Relaxed point defects in S5Ge2Li12 (R-3m)

Each is one defect in a periodic cell, named by the atoms that it adds and removes. Nearby atoms may have rearranged, and its site needn't be the most stable one. Unless it was free, the lattice is the bulk crystal's, which may come from another functional.

One S vacancy (Ge14Li84S34), relaxed in r2SCAN:
132
Lattice="8.0543 6.9752 0 -18.1222 -3.4876 0 4.0271 -2.3251 21.5322" pbc="T T T"
S -12.081 -0.001 0.006
S -8.054 0 0.006
S -4.027 0 0.007
S -0.001 0 0.006
S -6.041 3.487 0.007
S -2.014 3.488 0.007
S 2.014 3.488 0.005
Li -16.109 -2.325 0.826
Li -12.081 -2.327 0.827
Li -10.068 1.162 0.826
Li -6.039 1.163 0.827
Li -2.014 1.163 0.828
Li 4.028 4.65 0.826
Li 0.001 4.651 0.826
Li -12.08 -0.001 2.47
Li -8.053 0 2.47
Li -4.026 -0.001 2.472
Li 0 0 2.47
Li -6.041 3.488 2.471
Li -2.011 3.488 2.472
Li 2.015 3.488 2.469
S -12.081 -2.329 3.295
S -10.067 1.162 3.29
S -6.036 1.165 3.295
S -2.016 1.165 3.295
S 2.013 1.163 3.289
S 4.029 4.648 3.289
S 0.003 4.652 3.289
Li -14.094 -1.164 4.109
Li -10.067 -1.165 4.108
Li -6.037 -1.162 4.109
Li -8.051 2.326 4.108
Li -4.026 2.325 4.091
Li 0 2.326 4.109
Li 6.041 5.813 4.108
Li -12.08 -2.314 5.75
Li -8.055 -2.326 5.756
Li -10.066 1.162 5.753
Li -6.048 1.157 5.751
Li -2.001 1.156 5.751
Li 2.018 1.16 5.755
Li 4.031 4.654 5.756
S -10.071 -1.168 6.571
S -6.036 -1.156 6.571
S -2.012 -1.156 6.57
S -8.046 2.323 6.57
S -0.003 2.324 6.571
S 4.033 2.321 6.57
Li -14.092 -3.487 7.401
Li -8.053 -0.002 7.393
Li -4.025 0.002 7.4
Li 0.005 0 7.393
Li -2.013 3.486 7.4
Li 2.016 3.488 7.393
Li 6.042 3.49 7.393
Li -10.072 -1.163 9.017
Li -6.044 -1.158 9.019
Li -2.006 -1.154 9.017
Li -8.047 2.32 9.016
Li 0.005 2.319 9.019
Li 4.036 2.332 9.018
Li -4.025 2.326 9.093
Ge -14.104 -3.479 10.203
Ge -8.057 -0.002 10.213
Ge -4.025 -0.014 10.203
Ge 0.008 -0.004 10.214
Ge -1.999 3.492 10.202
Ge 2.017 3.487 10.217
Ge 6.045 3.492 10.214
Ge -12.083 -2.328 11.308
Ge -8.051 -2.32 11.329
Ge -4.03 -2.333 11.331
Ge -6.041 1.165 11.308
Ge -2.02 1.163 11.309
Ge 2.002 1.167 11.331
Ge 8.051 4.65 11.328
Li -10.072 -1.166 12.513
Li -6.036 -1.159 12.516
Li -2.017 -1.162 12.513
Li 2.013 -1.164 12.512
Li -4.03 2.324 12.515
Li -0.013 2.33 12.518
Li 4.024 2.313 12.516
Li -12.082 -2.327 14.143
Li -8.054 -2.323 14.145
Li -4.028 -2.329 14.145
Li -6.042 1.164 14.142
Li -2.018 1.162 14.143
Li 2.008 1.163 14.145
Li 8.053 4.65 14.143
S -10.071 -1.163 14.967
S -6.041 -1.161 14.968
S -2.016 -1.162 14.966
S 2.012 -1.163 14.966
S -4.029 2.325 14.967
S -0.005 2.326 14.969
S 4.026 2.323 14.968
Li -10.07 -3.487 15.786
Li -8.056 0 15.785
Li -4.029 0 15.786
Li -0.002 0 15.785
Li 4.025 0 15.786
Li 2.011 3.487 15.785
Li 6.039 3.487 15.785
Li -12.083 -4.65 17.434
Li -6.042 -1.162 17.434
Li -2.015 -1.162 17.434
Li 2.012 -1.163 17.433
Li -0.002 2.325 17.434
Li 4.026 2.324 17.434
Li 8.053 2.325 17.434
S -10.069 -3.488 18.253
S -6.042 -3.488 18.252
S -8.056 0 18.253
S -4.028 0 18.253
S -0.001 0 18.253
S 4.026 0 18.253
S 6.04 3.488 18.253
Li -8.055 -2.325 19.074
Li -4.028 -2.325 19.074
Li -0.001 -2.325 19.074
Li -6.042 1.163 19.074
Li -2.015 1.162 19.074
Li 2.012 1.162 19.074
Li 6.04 1.163 19.074
Li -10.068 -3.488 20.717
Li -6.041 -3.488 20.717
Li -4.028 0 20.718
Li 0 0 20.717
Li 4.027 0 20.717
Li 6.041 3.488 20.717
Li 10.068 3.487 20.717
